Relaxed structures from a DFT study of Si on Hf's site in a stack of monoclinic HfO2(010) between Mo(110) electrodes with 5.6 more O per nm²

They can include metastable forms and reference structures, such as a clean host or a free molecule. Learned potentials proposed many of the starting structures, and made any amorphous part.

A periodic cell (Hf55Mo75O124Si), relaxed in r2SCAN:
255
Lattice="10.59 0 0 -1.6816 10.0883 0 -0.1836 -0.7258 30.254" pbc="T T T"
Mo 7.852 5.653 0.016
Mo 7.555 0.51 0.11
Mo 4.965 2.503 0.061
Mo 7.628 3.102 0.097
Mo -0.217 3.844 0.132
Mo -0.07 6.473 0.085
Mo 8.111 8.362 0.067
Mo 0.189 9.128 0.125
Mo 3.98 6.145 2.135
Mo 4.216 8.813 2.13
Mo 0.765 0.069 2.169
Mo 3.473 0.745 2.188
Mo 6.166 1.411 2.163
Mo 1.011 2.74 2.192
Mo 3.737 3.459 2.153
Mo 1.283 5.471 2.231
Mo 6.651 6.808 2.22
Mo -1.192 7.444 2.234
Mo 1.518 8.126 2.222
Mo 6.976 9.519 2.162
Mo 8.949 2.114 2.253
Mo 6.434 4.127 2.255
Mo 9.121 4.797 2.256
Mo 7.4 0.445 4.407
Mo 10.094 1.103 4.419
Mo 2.244 1.781 4.404
Mo 4.938 2.447 4.402
Mo 7.649 3.131 4.411
Mo -0.212 3.796 4.447
Mo 2.503 4.486 4.403
Mo 5.179 5.134 4.418
Mo 7.91 5.808 4.444
Mo 2.763 7.175 4.418
Mo 5.461 7.831 4.406
Mo 8.183 8.51 4.436
Mo 0.296 9.172 4.436
Mo 3.017 9.847 4.393
Mo 0.037 6.476 4.452
Mo 3.499 0.799 6.641
Mo 6.186 1.44 6.568
Mo 8.898 2.11 6.643
Mo 1.042 2.805 6.568
Mo 6.392 4.124 6.596
Mo 6.661 6.821 6.624
Mo 1.516 8.186 6.65
Mo 4.239 8.866 6.644
Mo 6.941 9.491 6.64
Mo 0.759 0.081 6.661
Mo 3.716 3.475 6.682
Mo 9.145 4.809 6.65
Mo 1.261 5.503 6.68
Mo 3.953 6.172 6.672
Mo -1.213 7.468 6.69
Mo 4.736 -0.176 8.709
Mo 10.174 1.327 8.711
Mo 7.851 5.682 8.728
Mo 0.24 9.228 8.739
Mo 2.229 1.754 8.829
Mo 7.523 2.99 8.813
Mo 2.393 4.331 8.839
Mo 5.243 5.153 8.83
Mo 5.446 7.814 8.849
Mo 7.403 0.46 8.877
Mo 5.048 2.474 8.862
Mo -0.228 3.945 8.876
Mo 2.703 7.285 8.896
Mo 8.009 8.494 8.909
Mo 0.065 6.579 8.951
O 9.279 0.118 9.999
O 3.522 5.495 10.046
O 9.393 5.448 10.213
O -0.931 8.175 10.238
O -0.353 2.591 10.544
O 4.064 7.932 10.526
O 2.212 0.276 10.608
O 2.413 2.92 10.553
O 1.365 7.133 10.636
O 6.822 7.87 10.565
O 6.417 5.348 10.691
O 7.543 3.076 10.862
O 6.963 0.369 10.963
O 5.101 3.05 10.978
Hf 3.755 1.511 11.55
Hf 8.072 6.472 11.538
Hf 8.668 1.47 11.573
Si 6.369 4.02 11.743
Hf 2.901 6.425 11.754
Hf 0.325 8.707 11.897
Hf 0.938 3.422 11.957
Hf 5.469 8.726 11.981
O 2.099 9.686 12.477
O 2.573 4.68 12.644
O 7.807 4.728 12.642
O 7.2 9.774 12.662
O -1.176 7.351 12.87
O -0.413 2.231 13.043
O 2.222 2.189 13.018
O 5.39 4.603 13.101
O 4.148 7.317 13.068
O 6.773 7.285 13.09
O 7.61 2.193 13.237
O -0.023 4.753 13.233
O 1.486 7.341 13.162
O 4.746 2.032 13.277
O -0.643 9.748 13.385
O 4.635 9.72 13.578
Hf 3.699 3.596 14.052
Hf 8.913 3.644 14.078
Hf 8.173 8.711 14.061
Hf 2.893 8.743 14.169
Hf 0.149 6.4 14.507
Hf 5.513 6.383 14.514
Hf 0.979 1.357 14.563
Hf 6.275 1.428 14.57
O 3.788 5.345 15.14
O 9.869 0.312 15.225
O 9.003 5.387 15.18
O 4.55 0.286 15.329
O 2.409 2.75 15.546
O -0.243 2.787 15.646
O -1.025 7.8 15.617
O 1.621 7.815 15.643
O 6.902 7.813 15.576
O 5.043 2.812 15.717
O 7.712 2.817 15.66
O 4.285 7.758 15.657
O 1.106 5.345 15.946
O 6.391 5.348 15.995
O 1.898 0.329 16.059
O 7.2 0.359 16.095
Hf 3.634 1.405 16.728
Hf 8.936 1.393 16.7
Hf 2.846 6.41 16.661
Hf 8.115 6.439 16.685
Hf 1.053 3.643 17.115
Hf 0.241 8.671 17.134
Hf 5.528 8.696 17.129
Hf 6.357 3.639 17.155
O 3.621 -0.334 17.848
O 8.953 -0.35 17.8
O 2.815 4.68 17.759
O 8.098 4.716 17.807
O -0.366 2.264 18.177
O 4.925 2.255 18.215
O -1.196 7.312 18.159
O 4.087 7.306 18.174
O 6.743 7.299 18.249
O 2.267 2.274 18.256
O 7.58 2.264 18.28
O 1.46 7.278 18.259
O 1.007 -0.353 18.65
O 0.163 4.708 18.61
O 5.445 4.713 18.64
O 6.302 -0.361 18.659
Hf 3.706 3.669 19.297
Hf 9.005 3.662 19.287
Hf 2.868 8.692 19.291
Hf 8.17 8.701 19.288
Hf 0.997 1.386 19.726
Hf 6.295 1.387 19.739
Hf 0.168 6.436 19.729
Hf 5.448 6.453 19.724
O 4.56 0.337 20.421
O 9.846 0.351 20.393
O 3.696 5.407 20.384
O 9.007 5.404 20.382
O -0.217 2.793 20.847
O 2.432 2.785 20.78
O 7.723 2.799 20.775
O 1.585 7.842 20.779
O 6.878 7.85 20.769
O 5.073 2.791 20.856
O -1.055 7.831 20.854
O 4.234 7.825 20.882
O 1.905 0.358 21.249
O 7.207 0.356 21.247
O 1.07 5.392 21.229
O 6.354 5.409 21.224
Hf 3.651 1.398 21.89
Hf 8.947 1.416 21.886
Hf 2.802 6.459 21.904
Hf 8.096 6.464 21.876
Hf 1.072 3.642 22.32
Hf 6.358 3.671 22.309
Hf 0.229 8.702 22.328
Hf 5.509 8.708 22.339
O 3.64 -0.319 23.036
O 8.941 -0.314 23.012
O 2.81 4.714 22.985
O 8.1 4.726 22.959
O -0.349 2.262 23.37
O 4.926 2.275 23.367
O 7.58 2.282 23.417
O -1.212 7.34 23.376
O 1.436 7.317 23.424
O 4.069 7.335 23.426
O 6.726 7.321 23.431
O 2.289 2.274 23.477
O 6.269 -0.318 23.825
O 0.166 4.716 23.801
O 5.449 4.717 23.824
O 1.034 -0.326 23.858
Hf 9.005 3.686 24.445
Hf 3.703 3.672 24.473
Hf 8.186 8.744 24.465
Hf 2.872 8.757 24.525
Hf 6.274 1.44 24.904
Hf 0.166 6.429 24.898
Hf 5.455 6.443 24.927
Hf 1.033 1.388 24.983
O 3.729 5.357 25.632
O 9.008 5.419 25.568
O 9.952 0.313 25.688
O 4.608 0.358 25.732
O 7.685 2.868 25.89
O 1.598 7.8 25.918
O 6.93 7.868 25.911
O -0.263 2.806 25.985
O 5.082 2.819 26.011
O 2.381 2.873 25.996
O -1.019 7.844 26.088
O 4.256 7.77 26.188
O 7.295 0.339 26.273
O 1.034 5.406 26.431
O 6.401 5.474 26.418
O 2.089 0.362 26.481
Hf 8.883 1.516 27.039
Hf 3.684 1.669 27.15
Hf 2.785 6.37 27.121
Hf 8.156 6.501 27.117
Hf 0.298 8.65 27.431
Hf 5.684 8.758 27.376
Hf 6.42 3.738 27.512
Hf 0.879 3.614 27.575
O 8.076 4.841 28.238
O 7.398 2.193 28.331
O 8.704 -0.089 28.397
O 1.972 7.81 28.45
O -0.459 2.245 28.497
O 2.17 2.358 28.523
O 4.726 3.068 28.506
O 2.13 4.957 28.546
O 6.803 7.386 28.492
O -0.892 7.218 28.663
O 4.208 6.077 28.841
O 1.109 -0.264 28.935
O 3.933 0.494 28.855
O 4.494 8.807 29.039
Mo 9.921 0.396 30.081
Mo 2.131 1.02 30.208
Mo 2.175 3.678 30.244
Mo 5.008 4.475 30.179
Mo 2.478 6.361 30.175
Mo 5.383 7.087 30.185
Mo 2.663 9.012 30.199

A periodic cell (Hf55Mo75O124Si), relaxed in r2SCAN:
255
Lattice="10.59 0 0 -1.6816 10.0883 0 -0.1836 -0.7258 30.254" pbc="T T T"
Mo 7.857 5.656 0.012
Mo 7.556 0.514 0.098
Mo 4.965 2.499 0.051
Mo 7.623 3.104 0.09
Mo -0.221 3.857 0.116
Mo -0.072 6.47 0.07
Mo 8.116 8.362 0.052
Mo 0.187 9.132 0.116
Mo 6.162 1.413 2.149
Mo 3.731 3.457 2.137
Mo 3.98 6.146 2.12
Mo 4.214 8.811 2.114
Mo 6.973 9.523 2.148
Mo 0.761 0.069 2.158
Mo 3.469 0.744 2.174
Mo 8.951 2.118 2.237
Mo 1.01 2.741 2.175
Mo 6.431 4.125 2.241
Mo 9.12 4.796 2.248
Mo 1.279 5.468 2.216
Mo 6.651 6.809 2.203
Mo -1.194 7.446 2.219
Mo 1.515 8.124 2.212
Mo 7.406 0.439 4.376
Mo 10.094 1.108 4.405
Mo 2.234 1.778 4.384
Mo 4.935 2.442 4.39
Mo 7.644 3.125 4.399
Mo -0.21 3.801 4.433
Mo 2.503 4.484 4.385
Mo 5.175 5.136 4.391
Mo 7.918 5.818 4.419
Mo 0.035 6.475 4.441
Mo 2.752 7.167 4.395
Mo 5.462 7.831 4.384
Mo 8.18 8.509 4.421
Mo 0.284 9.169 4.422
Mo 3.015 9.847 4.373
Mo 6.426 4.155 6.534
Mo 0.754 0.07 6.648
Mo 3.465 0.761 6.614
Mo 6.186 1.434 6.574
Mo 8.9 2.119 6.631
Mo 1.032 2.8 6.56
Mo 3.7 3.47 6.643
Mo 9.136 4.8 6.634
Mo 6.658 6.826 6.617
Mo 1.511 8.185 6.622
Mo 4.237 8.832 6.591
Mo 6.946 9.511 6.616
Mo 1.262 5.511 6.679
Mo 3.958 6.161 6.662
Mo -1.22 7.462 6.678
Mo 5.093 2.536 8.633
Mo 3.011 9.806 8.637
Mo 10.195 1.351 8.73
Mo 7.819 5.686 8.708
Mo 7.443 0.444 8.839
Mo 7.475 3.033 8.823
Mo 5.228 5.107 8.844
Mo 5.44 7.843 8.818
Mo 0.169 9.19 8.766
Mo 2.147 1.736 8.853
Mo -0.215 3.935 8.865
Mo 2.395 4.294 8.86
Mo 0.097 6.544 8.852
Mo 2.71 7.282 8.877
Mo 7.977 8.541 8.913
O 9.311 0.158 10.019
O 4.488 1.242 10.029
O 3.548 5.465 10.063
O 9.411 5.467 10.155
O -1.11 8.149 10.443
O 4.061 7.904 10.55
O 6.783 7.948 10.544
O -0.502 2.697 10.591
O 2.417 2.882 10.597
O 1.339 7.146 10.64
O 2.08 0.183 10.674
O 6.52 5.443 10.755
O 6.976 0.334 10.918
O 7.116 3.01 11.004
Hf 8.187 6.68 11.421
Hf 8.569 1.498 11.574
Hf 3.521 1.342 11.724
Hf 2.905 6.443 11.735
Si 6.683 4.294 11.942
Hf 0.271 8.609 11.943
Hf 0.914 3.454 11.96
Hf 5.459 8.725 11.975
O 2.661 4.665 12.617
O 8.073 4.83 12.645
O 2.025 9.618 12.571
O 8.861 -0.27 12.676
O -1.149 7.342 12.963
O 4.788 2.141 13.11
O -0.396 2.238 13.056
O 2.177 2.235 13.104
O 5.535 4.631 13.115
O 4.162 7.313 13.086
O 6.807 7.315 13.076
O 1.512 7.283 13.198
O 7.662 2.253 13.308
O 0.084 4.746 13.324
O -0.653 9.755 13.43
O 4.605 9.748 13.559
Hf 3.705 3.616 14.067
Hf 8.165 8.748 14.074
Hf 9.006 3.637 14.156
Hf 2.905 8.71 14.21
Hf 5.548 6.443 14.53
Hf 0.966 1.359 14.6
Hf 6.277 1.445 14.555
Hf 0.169 6.417 14.563
O 3.823 5.367 15.134
O 9.049 5.385 15.247
O 4.514 0.336 15.268
O 9.847 0.335 15.251
O 2.436 2.773 15.568
O 6.903 7.833 15.584
O -0.226 2.8 15.68
O 5.065 2.822 15.68
O 7.733 2.836 15.702
O -1.028 7.824 15.66
O 1.628 7.824 15.671
O 4.293 7.784 15.675
O 1.139 5.355 15.99
O 6.41 5.367 15.996
O 1.892 0.351 16.099
O 7.181 0.38 16.093
Hf 3.646 1.413 16.733
Hf 8.928 1.41 16.735
Hf 2.866 6.409 16.686
Hf 8.125 6.457 16.711
Hf 1.077 3.653 17.15
Hf 6.372 3.655 17.158
Hf 0.245 8.685 17.161
Hf 5.534 8.719 17.153
O 3.648 -0.329 17.839
O 8.949 -0.336 17.82
O 2.841 4.686 17.777
O 8.098 4.732 17.833
O -0.356 2.274 18.195
O 4.942 2.272 18.199
O -1.186 7.32 18.188
O 4.101 7.318 18.184
O 2.285 2.28 18.273
O 7.588 2.276 18.298
O 1.474 7.287 18.274
O 6.751 7.314 18.257
O 0.177 4.718 18.629
O 5.458 4.725 18.646
O 1.019 -0.344 18.671
O 6.31 -0.347 18.671
Hf 3.728 3.672 19.316
Hf 9.014 3.675 19.308
Hf 2.878 8.7 19.306
Hf 8.179 8.71 19.31
Hf 1.007 1.398 19.746
Hf 0.179 6.448 19.748
Hf 5.46 6.46 19.737
Hf 6.306 1.399 19.755
O 4.563 0.351 20.421
O 9.855 0.361 20.406
O 3.71 5.414 20.394
O 9.022 5.413 20.4
O 2.443 2.793 20.79
O 7.734 2.808 20.785
O 1.594 7.852 20.788
O 6.887 7.857 20.777
O -0.207 2.803 20.858
O 5.085 2.801 20.857
O -1.049 7.843 20.866
O 4.242 7.836 20.885
O 1.083 5.4 21.237
O 6.366 5.416 21.229
O 1.913 0.366 21.259
O 7.216 0.364 21.25
Hf 3.657 1.404 21.903
Hf 8.956 1.425 21.901
Hf 2.812 6.466 21.915
Hf 8.104 6.472 21.892
Hf 1.081 3.65 22.333
Hf 6.368 3.679 22.32
Hf 0.237 8.71 22.342
Hf 5.516 8.716 22.349
O 3.649 -0.313 23.041
O 8.948 -0.307 23.018
O 2.82 4.721 22.991
O 8.107 4.733 22.967
O -0.34 2.268 23.377
O 4.936 2.282 23.367
O 7.588 2.288 23.42
O -1.203 7.346 23.382
O 1.445 7.322 23.427
O 4.079 7.342 23.426
O 6.734 7.327 23.433
O 2.299 2.279 23.479
O 6.274 -0.31 23.824
O 0.174 4.723 23.805
O 5.457 4.724 23.824
O 1.041 -0.318 23.861
Hf 3.712 3.676 24.48
Hf 9.014 3.692 24.454
Hf 2.882 8.76 24.535
Hf 8.196 8.75 24.475
Hf 6.281 1.445 24.909
Hf 0.175 6.436 24.905
Hf 5.464 6.448 24.933
Hf 1.042 1.396 24.991
O 3.738 5.364 25.63
O 9.018 5.424 25.57
O 9.963 0.317 25.692
O 4.617 0.363 25.732
O 7.69 2.873 25.889
O 1.604 7.805 25.917
O 6.937 7.871 25.909
O -0.258 2.811 25.986
O 5.088 2.825 26.008
O 2.388 2.879 25.992
O -1.012 7.852 26.085
O 4.261 7.777 26.18
O 7.306 0.338 26.262
O 1.041 5.409 26.431
O 6.409 5.476 26.413
O 2.097 0.367 26.478
Hf 8.886 1.519 27.038
Hf 2.791 6.372 27.123
Hf 8.164 6.506 27.119
Hf 3.689 1.675 27.151
Hf 0.305 8.657 27.435
Hf 5.688 8.761 27.375
Hf 6.424 3.744 27.516
Hf 0.877 3.622 27.583
O 8.082 4.841 28.23
O 7.395 2.191 28.321
O 8.702 -0.086 28.394
O 1.977 7.812 28.442
O -0.458 2.241 28.494
O 2.171 2.359 28.518
O 4.725 3.07 28.5
O 2.138 4.957 28.54
O 6.805 7.387 28.483
O -0.892 7.223 28.651
O 3.939 0.491 28.84
O 4.213 6.08 28.829
O 1.103 -0.259 28.928
O 4.494 8.808 29.029
Mo 9.918 0.401 30.08
Mo 2.128 1.018 30.204
Mo 2.178 3.683 30.237
Mo 5.004 4.475 30.171
Mo 2.475 6.361 30.171
Mo 5.383 7.087 30.179
Mo 2.665 9.014 30.19
